Relaxed structures: RaSrHfSnO6

In RaSrHfSnO6, one Ra atom in 4 was replaced by Cs or La. All runs used one cell of 40 atoms, in which the atoms and the lattice relaxed.

RaSrHfSnO6 (F-43m), relaxed in r2SCAN (VASP):
{"group": "F-43m", "cell": {"a": 8.283}, "sites": [["Hf", "4c", 0.25, 0.25, 0.25], ["O", "24g", 0.0001, 0.25, 0.25], ["Ra", "4a", 0, 0, 0], ["Sn", "4d", 0.25, 0.25, 0.75], ["Sr", "4b", 0, 0, 0.5]]}

RaSrHfSnO6 (F-43m), relaxed in PBEsol (VASP):
{"group": "F-43m", "cell": {"a": 8.258}, "sites": [["Hf", "4c", 0.25, 0.25, 0.25], ["O", "24g", 0.0004, 0.25, 0.25], ["Ra", "4a", 0, 0, 0], ["Sn", "4d", 0.25, 0.25, 0.75], ["Sr", "4b", 0, 0, 0.5]]}

RaSrHfSnO6 (F-43m), relaxed in vdW-DF2 (VASP):
{"group": "F-43m", "cell": {"a": 8.486}, "sites": [["Hf", "4c", 0.25, 0.25, 0.25], ["O", "24g", 0.0009, 0.25, 0.25], ["Ra", "4a", 0, 0, 0], ["Sn", "4d", 0.25, 0.25, 0.75], ["Sr", "4b", 0, 0, 0.5]]}

Cs substituting for Ra in RaSrHfSnO6 (F-43m), 1 in 4, relaxed in r2SCAN (VASP):
{"group": "P-43m", "cell": {"a": 8.292}, "sites": [["Cs", "1a", 0, 0, 0], ["Hf", "4e", 0.2488, 0.2488, 0.2488], ["O", "12i", 0.0002, 0.2553, 0.7447], ["O", "12i", 0.2511, 0.2511, 0.4997], ["Ra", "3c", 0, 0.5, 0.5], ["Sn", "4e", 0.2496, 0.2496, 0.7504], ["Sr", "1b", 0.5, 0.5, 0.5], ["Sr", "3d", 0, 0, 0.5]]}

Cs substituting for Ra in RaSrHfSnO6 (F-43m), 1 in 4, relaxed in PBEsol (VASP):
{"group": "P-43m", "cell": {"a": 8.268}, "sites": [["Cs", "1a", 0, 0, 0], ["Hf", "4e", 0.2492, 0.2492, 0.2492], ["O", "12i", 0.0007, 0.2554, 0.2554], ["O", "12i", 0.2514, 0.2514, 0.4998], ["Ra", "3c", 0, 0.5, 0.5], ["Sn", "4e", 0.2493, 0.2493, 0.7507], ["Sr", "1b", 0.5, 0.5, 0.5], ["Sr", "3d", 0, 0, 0.5]]}

Cs substituting for Ra in RaSrHfSnO6 (F-43m), 1 in 4, relaxed in vdW-DF2 (VASP):
{"group": "P-43m", "cell": {"a": 8.498}, "sites": [["Cs", "1a", 0, 0, 0], ["Hf", "4e", 0.2489, 0.2489, 0.2489], ["O", "12i", 0.0009, 0.2554, 0.2554], ["O", "12i", 0.2513, 0.2513, 0.4991], ["Ra", "3c", 0, 0.5, 0.5], ["Sn", "4e", 0.2494, 0.2494, 0.7506], ["Sr", "1b", 0.5, 0.5, 0.5], ["Sr", "3d", 0, 0, 0.5]]}

La substituting for Ra in RaSrHfSnO6 (F-43m), 1 in 4, relaxed in r2SCAN (VASP) (doubtful: the cell's symmetry or starting geometry may have kept it from a lower structure):
{"group": "P-43m", "cell": {"a": 8.288}, "sites": [["Hf", "4e", 0.2481, 0.2481, 0.2481], ["La", "1a", 0, 0, 0], ["O", "12i", 0.0003, 0.241, 0.241], ["O", "12i", 0.2471, 0.2471, 0.4978], ["Ra", "3c", 0, 0.5, 0.5], ["Sn", "4e", 0.2496, 0.2496, 0.7504], ["Sr", "1b", 0.5, 0.5, 0.5], ["Sr", "3d", 0, 0, 0.5]]}

La substituting for Ra in RaSrHfSnO6 (F-43m), 1 in 4, relaxed in PBEsol (VASP) (doubtful: the cell's symmetry or starting geometry may have kept it from a lower structure):
{"group": "P-43m", "cell": {"a": 8.27}, "sites": [["Hf", "4e", 0.2482, 0.2482, 0.2482], ["La", "1a", 0, 0, 0], ["O", "12i", 0.001, 0.2403, 0.2403], ["O", "12i", 0.2471, 0.2471, 0.4977], ["Ra", "3c", 0, 0.5, 0.5], ["Sn", "4e", 0.2493, 0.2493, 0.7507], ["Sr", "1b", 0.5, 0.5, 0.5], ["Sr", "3d", 0, 0, 0.5]]}

La substituting for Ra in RaSrHfSnO6 (F-43m), 1 in 4, relaxed in vdW-DF2 (VASP) (doubtful: the cell's symmetry or starting geometry may have kept it from a lower structure):
{"group": "P-43m", "cell": {"a": 8.501}, "sites": [["Hf", "4e", 0.2481, 0.2481, 0.2481], ["La", "1a", 0, 0, 0], ["O", "12i", 0.0015, 0.2404, 0.2404], ["O", "12i", 0.2467, 0.2467, 0.4967], ["Ra", "3c", 0, 0.5, 0.5], ["Sn", "4e", 0.2493, 0.2493, 0.7507], ["Sr", "1b", 0.5, 0.5, 0.5], ["Sr", "3d", 0, 0, 0.5]]}
